Relaxed surfaces of ZnBe3Te4 (P3m1)

Miller indices refer to the conventional cell with roughly a = 4.0 Å, c = 40.3 Å. A slab's termination, or an adsorbate's site, needn't be the most stable one. Unless it was free, the lattice is the bulk crystal's, which may come from another functional.

A (11-20) slab (54 Be, 72 Te and 18 Zn atoms), relaxed in r2SCAN+rVV10:
144
Lattice="7.015 0 0 0 40.272 0 0 0 24.3852" pbc="T T F"
Te 5.685 2.598 6.501
Te 1.335 6.268 6.518
Te 1.323 39.179 6.603
Te 5.782 9.903 7.052
Te 1.223 13.105 7.135
Te 5.796 16.354 7.15
Te 5.803 22.918 7.15
Te 1.217 32.759 7.136
Te 5.802 36.015 7.106
Zn 0.769 3.866 7.232
Te 1.208 19.631 7.15
Te 1.207 26.206 7.151
Te 5.801 29.491 7.151
Zn 6.241 0.206 7.27
Zn 6.264 7.424 7.414
Be 0.854 37.068 7.574
Be 0.82 10.862 7.711
Be 6.19 14.11 7.743
Be 0.819 17.386 7.747
Be 6.19 20.671 7.746
Be 0.821 23.959 7.745
Be 6.188 27.245 7.745
Be 0.825 30.52 7.742
Be 6.195 33.785 7.732
Zn 4.729 3.457 8.78
Zn 2.284 7.083 8.823
Zn 2.257 40.212 8.812
Te 2.262 2.592 8.928
Te 4.71 6.116 8.989
Te 4.703 39.319 9.007
Be 4.699 10.562 9.14
Be 4.713 36.858 9.115
Te 2.35 9.736 9.166
Te 4.644 13.034 9.221
Be 2.307 13.862 9.179
Te 2.368 16.325 9.229
Be 4.707 17.145 9.181
Te 4.642 19.609 9.225
Be 2.302 20.431 9.178
Te 2.369 22.896 9.223
Be 4.708 23.719 9.176
Te 4.641 26.184 9.225
Be 2.302 27.006 9.178
Te 2.37 29.469 9.228
Be 4.707 30.294 9.178
Te 4.642 32.758 9.226
Be 2.304 33.589 9.155
Te 2.357 36.06 9.172
Te 1.227 6.143 11.048
Te 5.757 2.612 11.06
Zn 1.169 3.522 11.133
Te 1.215 39.319 11.068
Zn 5.822 0.004 11.168
Zn 5.825 7.088 11.169
Te 5.833 9.731 11.173
Be 1.161 10.529 11.204
Te 1.158 13.01 11.191
Be 5.843 13.846 11.221
Te 5.858 16.314 11.199
Be 1.17 17.149 11.221
Te 1.152 19.612 11.199
Be 5.839 20.44 11.218
Te 5.857 22.902 11.198
Be 1.171 23.728 11.218
Te 1.153 26.191 11.198
Be 5.84 27.02 11.218
Te 5.858 29.484 11.199
Be 1.171 30.316 11.217
Te 1.156 32.784 11.19
Be 5.837 33.611 11.216
Te 5.842 36.079 11.185
Be 1.172 36.874 11.187
Zn 2.315 0.004 13.217
Zn 2.318 7.088 13.216
Te 2.326 9.731 13.212
Be 4.668 10.529 13.181
Te 4.665 13.01 13.194
Be 2.336 13.846 13.164
Te 2.35 16.314 13.187
Be 4.677 17.149 13.164
Te 4.66 19.612 13.187
Be 2.332 20.44 13.167
Te 2.349 22.902 13.188
Be 4.678 23.728 13.168
Te 4.66 26.191 13.187
Be 2.332 27.02 13.167
Te 2.35 29.484 13.186
Be 4.679 30.316 13.169
Te 4.663 32.784 13.195
Be 2.33 33.611 13.169
Te 2.335 36.079 13.2
Be 4.679 36.874 13.198
Te 2.249 2.612 13.325
Zn 4.676 3.522 13.252
Te 4.735 6.143 13.337
Te 4.723 39.319 13.317
Te 5.858 9.736 15.219
Be 1.192 10.562 15.245
Te 1.136 13.034 15.164
Be 5.815 13.862 15.206
Te 5.875 16.325 15.156
Be 1.199 17.145 15.204
Te 1.134 19.609 15.16
Be 5.81 20.431 15.208
Te 5.876 22.896 15.162
Be 1.2 23.719 15.209
Te 1.134 26.184 15.16
Be 5.81 27.006 15.207
Te 5.877 29.469 15.158
Be 1.199 30.294 15.207
Te 1.134 32.758 15.159
Be 5.811 33.589 15.23
Te 5.865 36.06 15.214
Be 1.206 36.858 15.271
Te 1.203 6.116 15.396
Te 1.196 39.319 15.379
Te 5.77 2.592 15.458
Zn 1.221 3.457 15.605
Zn 5.792 7.083 15.562
Zn 5.764 40.212 15.573
Be 2.682 14.11 16.642
Be 4.327 17.386 16.638
Be 2.682 20.671 16.639
Be 4.328 23.959 16.641
Be 2.681 27.245 16.64
Be 4.333 30.52 16.643
Be 4.328 10.862 16.674
Be 2.687 33.785 16.653
Be 4.361 37.068 16.811
Zn 2.757 7.424 16.972
Zn 2.733 0.206 17.116
Zn 4.277 3.866 17.153
Te 2.289 16.354 17.236
Te 4.716 19.631 17.235
Te 2.295 22.918 17.235
Te 4.715 26.206 17.235
Te 2.293 29.491 17.234
Te 4.725 32.759 17.25
Te 2.275 9.903 17.333
Te 4.731 13.105 17.25
Te 2.294 36.015 17.28
Te 4.831 39.179 17.782
Te 2.178 2.598 17.884
Te 4.843 6.268 17.867

A (10-10) slab (27 Be, 36 Te and 9 Zn atoms), relaxed in r2SCAN+rVV10 with the first 24 atoms held:
72
Lattice="4.0501 0 0 0 40.272 0 0 0 22.4441" pbc="T T F"
Zn 0 0.003 10.637
Te 0 2.603 10.637
Zn 0 7.298 10.637
Te 0 9.911 10.637
Be 0 13.971 10.637
Te 0 16.423 10.637
Be 0 20.493 10.637
Te 0 22.946 10.637
Be 0 27.016 10.637
Te 0 29.468 10.637
Be 0 33.537 10.637
Te 0 35.989 10.637
Zn 2.025 3.646 11.807
Te 2.025 6.249 11.807
Be 2.025 10.706 11.807
Te 2.025 13.162 11.807
Be 2.025 17.232 11.807
Te 2.025 19.685 11.807
Be 2.025 23.755 11.807
Te 2.025 26.207 11.807
Be 2.025 30.276 11.807
Te 2.025 32.729 11.807
Be 2.025 36.789 11.807
Te 2.025 39.227 11.807
Te 2.025 2.775 6.64
Te 2.025 10.041 7.039
Te 2.025 16.495 7.093
Te 2.025 23.016 7.094
Te 2.025 29.54 7.095
Te 2.025 36.07 7.095
Zn 2.025 0.409 7.463
Zn 2.025 7.601 7.592
Be 2.025 14.285 7.743
Be 2.025 20.805 7.74
Be 2.025 27.329 7.74
Be 2.025 33.859 7.744
Zn 0 3.434 8.121
Te 0 6.178 8.187
Te 0 39.286 8.16
Be 0 10.639 8.277
Te 0 13.143 8.312
Be 0 17.169 8.291
Te 0 19.663 8.309
Be 0 23.692 8.291
Te 0 26.186 8.308
Be 0 30.217 8.292
Te 0 32.713 8.306
Be 0 36.767 8.276
Te 2.025 9.805 14.125
Te 2.025 16.384 14.137
Te 2.025 22.922 14.137
Te 2.025 29.458 14.14
Be 2.025 33.511 14.15
Be 2.025 13.881 14.159
Be 2.025 20.425 14.154
Be 2.025 26.958 14.153
Te 2.025 36.027 14.154
Te 2.025 2.591 14.284
Zn 2.025 7.064 14.317
Zn 2.025 40.107 14.309
Be 0 10.965 14.688
Be 0 17.529 14.704
Be 0 24.067 14.703
Be 0 30.609 14.699
Be 0 37.174 14.79
Zn 0 4.008 14.969
Te 0 13.183 15.339
Te 0 19.743 15.347
Te 0 26.279 15.348
Te 0 32.825 15.341
Te 0 39.299 15.713
Te 0 6.385 15.787

A (21-30) slab (72 Be, 96 Te and 24 Zn atoms), relaxed in r2SCAN+rVV10 with the first 72 atoms held:
192
Lattice="10.7156 0 0 0 40.272 0 0 0 23.9818" pbc="T T F"
Zn 7.654 3.646 10.223
Te 7.654 6.249 10.223
Be 7.654 10.706 10.223
Te 7.654 13.162 10.223
Be 7.654 17.232 10.223
Te 7.654 19.685 10.223
Be 7.654 23.755 10.223
Te 7.654 26.207 10.223
Be 7.654 30.276 10.223
Te 7.654 32.729 10.223
Be 7.654 36.789 10.223
Te 7.654 39.227 10.223
Zn 1.531 0.003 11.107
Te 1.531 2.603 11.107
Zn 1.531 7.298 11.107
Te 1.531 9.911 11.107
Be 1.531 13.971 11.107
Te 1.531 16.423 11.107
Be 1.531 20.493 11.107
Te 1.531 22.946 11.107
Be 1.531 27.016 11.107
Te 1.531 29.468 11.107
Be 1.531 33.537 11.107
Te 1.531 35.989 11.107
Zn 3.827 3.646 11.549
Te 3.827 6.249 11.549
Be 3.827 10.706 11.549
Te 3.827 13.162 11.549
Be 3.827 17.232 11.549
Te 3.827 19.685 11.549
Be 3.827 23.755 11.549
Te 3.827 26.207 11.549
Be 3.827 30.276 11.549
Te 3.827 32.729 11.549
Be 3.827 36.789 11.549
Te 3.827 39.227 11.549
Zn 8.419 0.003 12.433
Te 8.419 2.603 12.433
Zn 8.419 7.298 12.433
Te 8.419 9.911 12.433
Be 8.419 13.971 12.433
Te 8.419 16.423 12.433
Be 8.419 20.493 12.433
Te 8.419 22.946 12.433
Be 8.419 27.016 12.433
Te 8.419 29.468 12.433
Be 8.419 33.537 12.433
Te 8.419 35.989 12.433
Zn 0 3.646 12.875
Te 0 6.249 12.875
Be 0 10.706 12.875
Te 0 13.162 12.875
Be 0 17.232 12.875
Te 0 19.685 12.875
Be 0 23.755 12.875
Te 0 26.207 12.875
Be 0 30.276 12.875
Te 0 32.729 12.875
Be 0 36.789 12.875
Te 0 39.227 12.875
Zn 4.592 0.003 13.759
Te 4.592 2.603 13.759
Zn 4.592 7.298 13.759
Te 4.592 9.911 13.759
Be 4.592 13.971 13.759
Te 4.592 16.423 13.759
Be 4.592 20.493 13.759
Te 4.592 22.946 13.759
Be 4.592 27.016 13.759
Te 4.592 29.468 13.759
Be 4.592 33.537 13.759
Te 4.592 35.989 13.759
Te 2.218 2.673 6.615
Te 4.867 6.323 7.123
Te 2.223 9.977 7.075
Te 2.224 16.455 7.128
Te 2.223 22.982 7.127
Te 2.224 29.508 7.127
Te 2.238 36.048 7.126
Te 4.836 39.234 7.203
Zn 2.659 0.281 7.407
Zn 2.65 7.509 7.543
Te 4.648 13.184 7.566
Te 4.642 19.709 7.563
Te 4.642 26.234 7.563
Te 4.642 32.763 7.561
Zn 4.167 3.914 7.699
Be 2.544 14.228 7.777
Be 2.54 20.755 7.777
Be 2.541 27.282 7.777
Be 2.546 33.821 7.78
Be 4.174 37.096 7.984
Te 8.995 2.772 8.114
Be 4.12 10.946 8.083
Be 4.119 17.475 8.085
Be 4.119 24 8.085
Be 4.12 30.529 8.085
Te 9.115 9.995 8.38
Te 9.125 16.482 8.412
Te 9.124 23.009 8.411
Te 9.125 29.534 8.412
Te 9.139 36.072 8.414
Zn 0.734 3.384 8.682
Te 0.828 6.152 8.748
Te 0.784 39.317 8.722
Zn 9.302 0.375 8.838
Zn 9.41 7.546 8.874
Be 0.7 10.624 8.892
Te 0.75 13.125 8.918
Be 0.696 17.171 8.909
Te 0.745 19.656 8.918
Be 0.695 23.696 8.91
Te 0.746 26.181 8.917
Be 0.697 30.225 8.91
Te 0.749 32.711 8.913
Be 0.71 36.804 8.894
Be 9.374 14.263 9.007
Be 9.368 20.792 9.009
Be 9.368 27.316 9.01
Be 9.373 33.851 9.015
Te 5.311 2.627 9.636
Zn 5.298 7.169 9.565
Zn 5.304 40.209 9.59
Te 5.359 9.846 9.809
Be 5.337 13.958 9.769
Te 5.37 16.415 9.827
Be 5.337 20.482 9.77
Te 5.37 22.938 9.826
Be 5.337 27.005 9.77
Te 5.37 29.463 9.825
Be 5.335 33.545 9.764
Te 5.361 36.018 9.794
Be 6.92 10.679 14.236
Te 6.878 13.147 14.157
Be 6.911 17.218 14.214
Te 6.877 19.675 14.156
Be 6.91 23.744 14.213
Te 6.877 26.201 14.157
Be 6.91 30.27 14.212
Te 6.878 32.728 14.161
Be 6.918 36.822 14.229
Te 6.92 6.207 14.3
Te 6.925 39.299 14.325
Zn 6.957 3.523 14.428
Be 2.838 10.97 14.978
Be 2.878 17.53 14.973
Be 2.878 24.053 14.973
Be 2.877 30.585 14.969
Be 2.909 37.162 15.013
Zn 2.899 3.981 15.148
Te 0.76 9.792 15.067
Be 0.836 13.906 15.073
Te 0.787 16.391 15.063
Be 0.835 20.434 15.072
Te 0.785 22.918 15.065
Be 0.835 26.96 15.072
Te 0.787 29.445 15.065
Be 0.833 33.521 15.073
Te 0.785 36.033 15.094
Te 0.721 2.612 15.269
Zn 0.815 7.029 15.285
Zn 0.813 40.111 15.266
Te 3.115 13.196 15.56
Te 3.123 19.747 15.571
Te 3.122 26.271 15.571
Te 3.116 32.805 15.566
Te 3.224 39.328 15.809
Te 3.255 6.383 15.856
Be 8.132 14.206 15.899
Be 8.126 20.736 15.899
Be 8.127 27.266 15.899
Be 8.133 33.8 15.898
Zn 8.142 7.492 16.153
Be 9.713 10.955 16.2
Be 9.708 17.49 16.206
Be 9.706 24.018 16.207
Be 9.71 30.552 16.204
Zn 8.095 0.271 16.277
Be 9.716 37.122 16.322
Te 7.607 16.441 16.419
Te 7.604 22.971 16.419
Te 7.609 29.501 16.419
Te 7.616 36.031 16.427
Te 7.586 9.969 16.471
Zn 9.619 3.923 16.586
Te 7.404 2.673 16.866
Te 10.03 13.186 16.85
Te 10.023 19.717 16.854
Te 10.023 26.245 16.855
Te 10.028 32.78 16.853
Te 10.051 39.253 17.277
Te 10.054 6.327 17.356

A (11-21) slab (54 Be, 72 Te and 18 Zn atoms), relaxed in r2SCAN+rVV10 with the first 52 atoms held:
144
Lattice="7.015 0 0 3.5075 40.3229 0 0 0 26.2637" pbc="T T F"
Te 4.677 6.037 10.991
Zn 2.338 7.085 11.044
Te 2.338 9.695 11.175
Be 4.677 10.489 11.215
Te 4.677 12.942 11.338
Be 2.338 13.75 11.379
Te 2.338 16.199 11.502
Be 4.677 17.007 11.543
Te 4.677 19.457 11.666
Be 2.338 20.264 11.706
Te 2.338 22.714 11.83
Be 4.677 23.521 11.87
Te 4.677 25.971 11.993
Be 2.338 26.778 12.034
Te 9.353 29.228 12.157
Be 4.677 30.035 12.198
Te 4.677 32.484 12.321
Be 9.353 33.291 12.362
Te 9.353 35.741 12.485
Be 4.677 36.539 12.525
Te 4.677 38.975 12.647
Zn 9.353 40.021 12.7
Te 5.846 2.295 12.83
Zn 1.169 3.336 12.883
Te 1.169 5.936 13.014
Zn 5.846 6.984 13.066
Te 5.846 9.593 13.197
Be 1.169 10.387 13.237
Te 1.169 12.841 13.361
Be 5.846 13.648 13.401
Te 5.846 16.098 13.525
Be 8.184 16.905 13.565
Te 8.184 19.355 13.688
Be 5.846 20.162 13.729
Te 5.846 22.612 13.852
Be 8.184 23.42 13.893
Te 8.184 25.869 14.016
Be 5.846 26.676 14.057
Te 5.846 29.126 14.18
Be 8.184 29.933 14.22
Te 8.184 32.383 14.343
Be 5.846 33.189 14.384
Te 5.846 35.639 14.507
Be 8.184 36.437 14.547
Te 8.184 38.873 14.67
Zn 5.846 39.919 14.722
Te 2.338 2.193 14.853
Zn 4.677 3.235 14.905
Te 4.677 5.834 15.036
Zn 2.338 6.882 15.089
Te 2.338 9.491 15.22
Be 4.677 10.285 15.26
Te 2.265 9.783 7.121
Te 4.729 13.143 7.298
Te 2.288 16.422 7.445
Te 4.728 19.68 7.611
Be 4.177 10.868 7.724
Te 2.289 22.939 7.774
Be 2.698 14.145 7.928
Te 4.725 26.2 7.938
Be 4.325 17.408 8.094
Te 9.306 29.465 8.105
Te 4.815 39.222 8.19
Te 5.691 2.623 8.318
Be 2.69 20.669 8.259
Te 4.726 32.728 8.27
Be 4.327 23.93 8.422
Te 9.313 35.991 8.425
Te 1.395 6.263 8.642
Be 2.688 27.194 8.587
Be 4.329 30.458 8.754
Zn 6.223 0.182 8.885
Be 9.706 33.726 8.919
Be 4.351 37.034 8.97
Zn 0.774 3.85 9.139
Be 1.249 10.575 9.076
Te 5.874 9.834 9.181
Zn 6.205 7.296 9.327
Be 5.832 13.831 9.341
Te 1.154 13.034 9.372
Te 5.875 16.287 9.527
Be 8.212 17.095 9.511
Te 8.155 19.547 9.689
Be 5.817 20.356 9.68
Be 8.215 23.616 9.844
Te 5.876 22.807 9.851
Te 8.154 26.066 10.014
Be 5.815 26.876 10.009
Te 5.878 29.326 10.178
Be 8.213 30.144 10.175
Te 8.148 32.598 10.34
Be 5.812 33.431 10.335
Te 5.872 35.903 10.475
Be 8.229 36.71 10.484
Te 8.197 39.182 10.517
Zn 5.74 40.084 10.483
Zn 4.742 3.361 10.646
Te 2.294 2.416 10.696
Te 4.631 12.727 15.348
Be 2.286 13.527 15.428
Te 2.365 15.978 15.511
Be 4.707 16.789 15.587
Te 4.643 19.242 15.668
Be 2.304 20.05 15.751
Te 2.37 22.503 15.832
Be 4.709 23.309 15.916
Te 4.645 25.763 15.996
Be 9.321 26.568 16.08
Te 9.386 29.022 16.159
Be 4.707 29.833 16.243
Te 4.641 32.292 16.327
Be 9.319 33.116 16.413
Te 9.382 35.595 16.528
Be 4.73 36.387 16.597
Be 7.767 10.411 16.754
Te 4.696 38.864 16.828
Be 6.173 13.699 16.888
Zn 9.231 39.686 16.944
Te 5.813 2.051 17.007
Be 7.834 16.958 17.04
Zn 1.268 2.879 17.131
Te 1.06 5.616 17.066
Be 6.191 20.217 17.201
Zn 5.712 6.845 17.252
Te 5.699 9.436 17.362
Te 1.187 12.623 17.427
Be 7.835 23.478 17.365
Be 6.194 26.74 17.528
Te 5.792 15.908 17.589
Te 8.23 19.166 17.748
Be 7.838 30.002 17.689
Te 5.796 22.426 17.911
Be 6.198 33.263 17.853
Te 8.232 25.687 18.075
Be 7.866 36.544 18.147
Te 5.799 28.951 18.237
Te 8.235 32.213 18.401
Te 5.806 35.469 18.581
Zn 6.23 39.959 18.596
Zn 4.446 3.203 18.831
Zn 2.796 5.899 18.76
Te 8.335 38.64 19.17
Te 2.236 2.049 19.428
Te 5.042 5.632 19.645
